Relaxed point defects in BaPt4As6 (C2/c)

Each is one defect in a periodic cell, named by the atoms that it adds and removes. Nearby atoms may have rearranged, and its site needn't be the most stable one. Unless it was free, the lattice is the bulk crystal's, which may come from another functional.

As in place of one Ba atom (As49Ba7Pt32, charge -2, atomic moments summing to 0.6 μB), relaxed in r2SCAN:
88
Lattice="-8.7552 -8.3819 -0.0003 8.7552 -8.3819 0.0003 -0.1509 -8.3819 12.067" pbc="T T T"
Pt -0.009 -16.697 0.009
Pt -4.374 -12.569 0.011
Pt 4.378 -12.576 0.008
Pt -4.396 -8.377 0.005
Pt 0.003 -8.387 0.006
Pt 0.012 -4.197 0.004
As -1.102 -2.035 0.613
As -2.186 -13.644 0.691
As -1.165 -10.449 0.663
As 2.189 -9.463 0.666
As -6.639 -9.407 0.657
As 3.235 -6.261 0.668
As -5.565 -6.248 0.682
As -2.197 -5.266 0.671
As 0.957 -12.43 2.312
As -3.443 -8.225 2.316
As 5.415 -8.215 2.31
As 0.98 -4.016 2.329
As -0.072 -16.132 2.718
Pt -2.384 -14.418 3.014
Pt 2.315 -14.402 3.003
Ba -4.509 -11.628 3.017
Ba 4.427 -11.619 3.005
Pt -1.917 -10.14 3.019
Pt 1.833 -10.133 3.01
Pt -7.273 -9.906 3.017
Pt 7.211 -9.907 3.008
Ba -0.044 -7.518 3.012
Pt -2.574 -5.937 3.012
Pt 2.486 -5.939 3.014
As -1.033 -12.441 3.713
As -5.511 -8.206 3.719
As 3.356 -8.224 3.717
As -1.071 -4.013 3.705
As -3.265 -14.635 5.334
As 2.094 -13.657 5.327
As 1.019 -18.79 5.409
As -2.18 -17.777 5.371
As 5.437 -14.644 5.359
As -6.643 -13.647 5.354
As 1.081 -10.451 5.364
As -2.272 -9.465 5.361
Pt -4.437 -16.76 6.019
Pt 4.278 -16.77 6.028
Pt -4.458 -12.58 6.015
Pt -0.075 -12.566 6.033
Pt 4.286 -12.572 6.007
Pt 8.661 -12.576 6.022
Pt -0.087 -8.389 6.021
Pt -0.073 -16.729 6.087
As 2.1 -15.674 6.704
As -1.241 -14.683 6.7
As -2.275 -11.51 6.697
As 6.472 -11.486 6.671
As -5.635 -10.517 6.669
As 3.139 -10.504 6.68
As 2.099 -7.319 6.68
As -1.254 -6.326 6.671
As 0.879 -21.134 8.328
As 5.266 -16.955 8.337
As -3.48 -16.929 8.334
As 0.905 -12.75 8.339
Pt -2.639 -19.218 9.038
Pt 2.398 -19.233 9.036
Ba -0.117 -17.641 9.046
Pt -7.01 -15.024 9.036
Pt 6.764 -15.035 9.034
Ba -4.494 -13.449 9.043
Ba 4.264 -13.438 9.041
Pt -1.979 -15.025 9.056
Pt 1.765 -15.033 9.06
Pt -2.627 -10.851 9.054
Pt 2.406 -10.838 9.052
Ba -0.115 -9.257 9.051
As -1.138 -21.128 9.753
As 3.258 -16.953 9.754
As -5.508 -16.93 9.755
As -1.112 -12.755 9.763
As 1.012 -23.053 11.392
As 2.042 -19.887 11.393
As -3.371 -18.885 11.41
As 5.403 -18.895 11.42
As -2.334 -15.699 11.409
As 6.42 -15.666 11.391
As 1.024 -14.708 11.42
As 2.047 -11.491 11.415
Pt -0.157 -20.944 12.059
Pt 4.245 -16.768 12.064

As in place of one Pt atom (As49Ba8Pt31, charge +3), relaxed in r2SCAN:
88
Lattice="-8.7552 -8.3819 -0.0003 8.7552 -8.3819 0.0003 -0.1509 -8.3819 12.067" pbc="T T T"
Pt -0.004 -12.577 0.002
Pt -8.738 -8.373 0.008
Pt -4.362 -8.362 0.002
Pt 0.022 -8.416 0.02
Pt 4.405 -8.404 0.011
Pt -4.359 -4.199 0.004
Pt -0.001 -4.144 0.017
As 3.266 -6.252 0.646
As -2.2 -13.635 0.664
As -1.162 -10.453 0.656
As 2.21 -9.477 0.67
As -6.561 -9.43 0.681
As -5.524 -6.245 0.656
As -2.185 -5.256 0.666
As -1.159 -2.031 0.692
As 0.979 -12.368 2.303
As -3.398 -8.178 2.31
As 5.362 -8.189 2.331
As 0.967 -3.984 2.325
Ba -0.037 -15.848 2.993
Pt -2.558 -14.28 3.015
Pt 2.482 -14.271 3.005
Ba -4.419 -11.673 2.989
Ba 4.349 -11.672 3.022
Pt -6.935 -10.089 3.03
Pt -1.9 -10.089 3.01
Pt 1.831 -10.096 3.019
Pt 6.866 -10.095 3.036
Pt -2.556 -5.909 3.018
Pt 2.47 -5.908 2.998
Ba -0.044 -7.496 3.06
As -1.05 -12.37 3.704
As -5.433 -8.194 3.731
As 3.327 -8.186 3.724
As -1.056 -3.998 3.731
As -6.646 -13.632 5.349
As 1.078 -18.841 5.375
As -2.269 -17.841 5.378
As -3.315 -14.626 5.354
As 5.469 -14.628 5.374
As 2.108 -13.604 5.355
As 1.093 -10.41 5.366
As -2.248 -9.436 5.36
Pt -0.091 -16.78 5.998
Pt -4.448 -16.74 6.035
Pt -4.466 -12.57 6.009
Pt 4.287 -12.579 6.049
Pt 8.668 -12.57 6.035
Pt -0.099 -12.533 6.003
Pt 4.304 -16.763 6.053
Pt -0.081 -8.368 6.054
As 2.056 -15.73 6.551
As -1.237 -14.696 6.612
As -2.313 -11.493 6.68
As 6.45 -11.523 6.705
As -5.621 -10.526 6.692
As 3.166 -10.487 6.691
As 2.099 -7.301 6.69
As -1.239 -6.309 6.702
As 0.886 -21.154 8.338
As 5.304 -16.95 8.337
As -3.438 -16.905 8.332
As 0.831 -12.48 8.301
Ba -0.117 -17.901 9.047
Pt -1.763 -15.08 9.024
Pt -7.023 -15.038 9.046
Ba 4.072 -13.73 9.045
Ba -4.444 -13.558 9.04
Pt -2.671 -10.852 9.05
Pt -2.722 -19.279 9.052
Pt 2.477 -19.303 9.055
Pt 6.786 -15.035 9.059
As 0.931 -14.868 9.058
Pt 2.477 -10.81 9.058
Ba -0.111 -9.234 9.088
As -1.168 -21.158 9.767
As 3.332 -17.077 9.78
As -5.464 -16.914 9.767
As -1.135 -12.659 9.788
As 1.021 -23.08 11.411
As 2.071 -19.916 11.41
As -3.377 -18.891 11.411
As 5.408 -18.904 11.422
As -2.283 -15.703 11.397
As 6.437 -15.697 11.408
As 2.072 -11.474 11.411
As 0.964 -14.686 11.59
Pt 4.234 -12.569 12.043

As in place of one Pt atom (As49Ba8Pt31, charge -1), loosely relaxed in r2SCAN:
88
Lattice="-8.7552 -8.3819 -0.0003 8.7552 -8.3819 0.0003 -0.1509 -8.3819 12.067" pbc="T T T"
Pt 0.001 -16.754 0.007
Pt -0.009 -8.401 0.049
Pt 4.389 -8.396 0.012
Pt -0.01 -4.166 0.034
As -1.169 -10.464 0.638
As -5.528 -6.25 0.641
As -2.206 -13.641 0.658
As 2.186 -9.463 0.669
As -6.57 -9.439 0.668
As 3.233 -6.251 0.683
As -2.199 -5.253 0.66
As -1.163 -2.045 0.666
As 0.973 -12.389 2.293
As -3.391 -8.205 2.297
As 5.357 -8.201 2.323
As 0.974 -3.999 2.328
Ba -0.031 -15.862 3.01
Pt -2.556 -14.296 3.011
Pt 2.487 -14.286 2.988
Ba -4.412 -11.677 3.006
Ba 4.341 -11.68 3.012
Pt -6.929 -10.106 3.016
Pt -1.887 -10.113 3.003
Pt 1.824 -10.107 3.014
Pt 6.853 -10.103 3.026
Pt -2.554 -5.914 3.006
Pt 2.493 -5.914 3.035
Ba -0.036 -7.488 3.051
As -1.051 -12.394 3.707
As -5.417 -8.195 3.701
As 3.334 -8.202 3.731
As -1.056 -4.007 3.725
As 2.111 -13.65 5.344
As 1.095 -18.846 5.371
As -2.26 -17.843 5.376
As -3.279 -14.643 5.375
As 5.464 -14.644 5.363
As -6.641 -13.65 5.374
As 1.089 -10.441 5.371
As -2.246 -9.458 5.353
Pt -4.448 -16.764 6.036
Pt -0.069 -16.783 5.987
Pt -4.446 -12.585 6.015
Pt -0.089 -12.555 6.014
Pt 4.298 -12.582 6.02
Pt -4.445 -8.396 5.992
Pt -0.069 -8.384 6.041
Pt -0.084 -4.203 6.033
As 2.108 -15.74 6.606
As -1.212 -14.708 6.673
As -2.282 -11.508 6.688
As 6.473 -11.517 6.7
As -5.594 -10.526 6.675
As 3.143 -10.504 6.684
As 2.11 -7.316 6.71
As -1.249 -6.323 6.69
As 0.887 -21.149 8.337
As -3.456 -16.935 8.34
As 5.275 -16.947 8.331
As 0.863 -12.613 8.31
Pt 2.455 -19.29 9.045
Pt -2.642 -19.231 9.046
Ba -0.086 -17.709 9.044
Pt -1.93 -15.046 9.046
Pt 6.761 -15.035 9.047
Ba -4.466 -13.503 9.037
Ba 4.239 -13.443 9.023
Pt -2.642 -10.856 9.044
Pt 2.396 -10.792 9.045
Pt -7.008 -15.037 9.052
As 1.617 -15.031 9.111
Ba -0.138 -9.241 9.068
As -1.14 -21.151 9.752
As 3.287 -17.043 9.781
As -5.482 -16.925 9.757
As -1.115 -12.733 9.758
As 1.011 -23.078 11.4
As 2.059 -19.899 11.399
As -3.379 -18.891 11.399
As 5.394 -18.894 11.406
As -2.31 -15.693 11.401
As 6.415 -15.694 11.399
As 2.036 -11.487 11.397
As 0.954 -14.694 11.584
Pt -0.154 -20.959 12.053
Pt -4.518 -16.753 12.06
Pt -4.525 -12.569 12.064
Pt 4.209 -12.565 12.058

Pt in place of one As atom (As95Ba16Pt65, charge +1), relaxed in r2SCAN:
176
Lattice="0 16.7637 0 8.6043 8.3819 12.0673 8.9062 8.3819 -12.0666" pbc="T T T"
As 9.902 12.757 -9.759
As 9.883 21.135 -9.758
Pt 7.013 6.654 -9.059
Ba 8.874 9.26 -9.059
Pt 7.005 15.049 -9.073
Pt 10.743 15.045 -9.066
Ba 8.876 17.648 -9.061
Pt 10.735 23.416 -9.048
As 7.846 12.784 -8.399
As 7.857 21.137 -8.351
As 6.649 7.307 -6.705
As 5.609 10.505 -6.688
As 9.985 14.713 -6.718
As 6.641 15.703 -6.72
As 5.61 18.89 -6.687
As 11.028 19.878 -6.706
As 9.993 23.076 -6.69
As 11.008 11.502 -6.649
Pt 8.772 12.597 -6.128
Pt 4.456 8.38 -6.039
Pt 13.197 12.565 -6.011
Pt 8.823 16.766 -6.047
Pt 4.45 20.949 -6.031
Pt 8.83 20.95 -6.04
Pt 8.83 25.133 -6.045
As 7.688 10.446 -5.403
As 6.606 13.637 -5.415
As 12.025 14.631 -5.373
As 11.007 17.827 -5.375
As 7.665 18.822 -5.386
As 6.63 22.018 -5.371
As 12.049 23.005 -5.387
As 11.001 26.179 -5.35
As 5.431 8.199 -3.729
Pt 9.76 12.337 -3.697
As 5.435 16.57 -3.732
As 14.186 16.574 -3.729
As 9.801 20.757 -3.727
As 14.196 24.956 -3.731
Pt 2.562 5.908 -3.019
Pt 6.985 10.094 -3.041
Ba 4.431 11.667 -3.037
Pt 2.558 14.287 -3.023
Pt 6.287 14.277 -3.048
Pt 11.361 14.363 -2.99
Ba 8.805 15.856 -3.03
Pt 6.945 18.473 -3.022
Pt 10.647 18.481 -3.015
Ba 4.423 20.061 -3.009
Ba 13.174 20.069 -3.032
Pt 6.267 22.67 -3.014
Pt 11.313 22.66 -3.025
Pt 15.033 22.672 -3.011
Ba 8.783 24.212 -3.014
Pt 10.653 26.726 -2.958
Ba 13.14 28.431 -3.002
Pt 15.021 31.052 -3.012
As 3.41 8.195 -2.318
As 7.838 12.366 -2.328
As 3.415 16.567 -2.315
As 12.178 16.607 -2.304
As 7.78 20.758 -2.313
As 12.196 24.916 -2.302
As 1.17 2.055 -0.651
As 2.202 5.255 -0.669
As 5.539 6.242 -0.654
As 6.6 9.44 -0.681
As 1.169 10.443 -0.659
As 2.206 13.636 -0.671
As 10.979 13.647 -0.663
As 5.558 14.623 -0.677
As 6.582 17.823 -0.668
As 15.339 17.828 -0.669
As 9.918 18.818 -0.651
As 10.956 22.012 -0.666
As 14.301 23.006 -0.65
As 15.338 26.213 -0.666
As 9.935 10.413 -0.626
As 14.297 14.63 -0.646
Pt 0.004 4.181 -0.001
Pt 0.011 8.38 -0.007
Pt 4.39 8.381 -0.011
Pt 0.007 12.567 -0.002
Pt 4.392 12.566 -0.021
Pt 8.781 12.575 0.002
Pt 0.008 16.758 -0.003
Pt 4.386 16.753 -0.001
Pt 8.765 16.752 -0.004
Pt 13.14 16.764 0.004
Pt 4.378 20.948 0.014
Pt 8.755 20.943 -0.001
Pt 13.139 20.942 -0.01
Pt 8.764 25.128 0.015
Pt 13.145 25.139 0.006
Pt 13.148 29.331 0.01
As 3.228 10.51 0.646
As 6.577 11.5 0.649
As 16.361 23.081 0.642
As 16.36 31.462 0.649
As 2.194 7.312 0.653
As 7.604 14.693 0.651
As 2.188 15.685 0.664
As 10.946 15.691 0.675
As 3.22 18.884 0.668
As 11.975 18.891 0.653
As 6.56 19.873 0.667
As 15.317 19.876 0.664
As 7.595 23.07 0.652
As 10.945 24.061 0.671
As 11.991 27.267 0.664
As 15.325 28.262 0.669
As 5.36 8.563 2.301
As 9.734 12.758 2.319
As 5.352 16.941 2.313
As 14.108 16.94 2.313
As 9.725 21.132 2.311
As 14.106 25.332 2.314
Pt 2.486 2.462 3.036
Ba 4.343 5.068 3.042
Pt 6.858 6.652 3.01
Ba 8.72 9.258 3.028
Pt 2.487 10.846 3.006
Pt 6.208 10.845 3.007
Pt 11.236 10.845 3.016
Ba 4.344 13.448 2.998
Ba 13.097 13.45 3.025
Pt 6.857 15.033 3.009
Pt 10.584 15.039 3.023
Ba 8.714 17.639 3.013
Pt 6.199 19.226 3.02
Pt 11.228 19.227 3.012
Pt 14.955 19.224 3.023
Ba 13.091 21.828 2.998
Pt 10.579 23.413 3.02
Pt 14.96 27.611 3.019
As 3.338 8.57 3.712
As 7.707 12.756 3.722
As 3.329 16.947 3.726
As 12.088 16.951 3.718
As 7.703 21.136 3.722
As 12.081 25.329 3.722
As 6.494 7.305 5.363
As 5.469 10.506 5.369
As 10.873 11.498 5.37
As 9.844 14.699 5.382
As 6.5 15.689 5.362
As 5.456 18.893 5.382
As 10.863 19.878 5.363
As 9.834 23.079 5.38
Pt 4.3 8.377 6.026
Pt 4.306 12.566 6.02
Pt 8.68 12.569 6.035
Pt 4.303 16.756 6.032
Pt 8.677 16.76 6.033
Pt 13.04 20.949 6.015
Pt 8.673 20.951 6.034
Pt 8.675 25.138 6.037
Pt 13.054 25.14 6.029
As 7.517 10.439 6.683
As 6.484 13.637 6.697
As 11.898 14.632 6.687
As 10.86 17.829 6.696
As 7.514 18.823 6.684
As 6.477 22.019 6.702
As 11.889 23.011 6.68
As 10.858 26.207 6.701
As 9.661 12.379 8.344
As 9.654 20.762 8.343
Pt 6.785 10.106 9.045
Ba 8.649 15.872 9.044
Pt 6.78 18.489 9.046
Pt 10.505 18.485 9.049
Ba 8.643 24.253 9.05
Pt 10.51 26.862 9.055
As 7.638 12.386 9.755
As 7.628 20.77 9.754
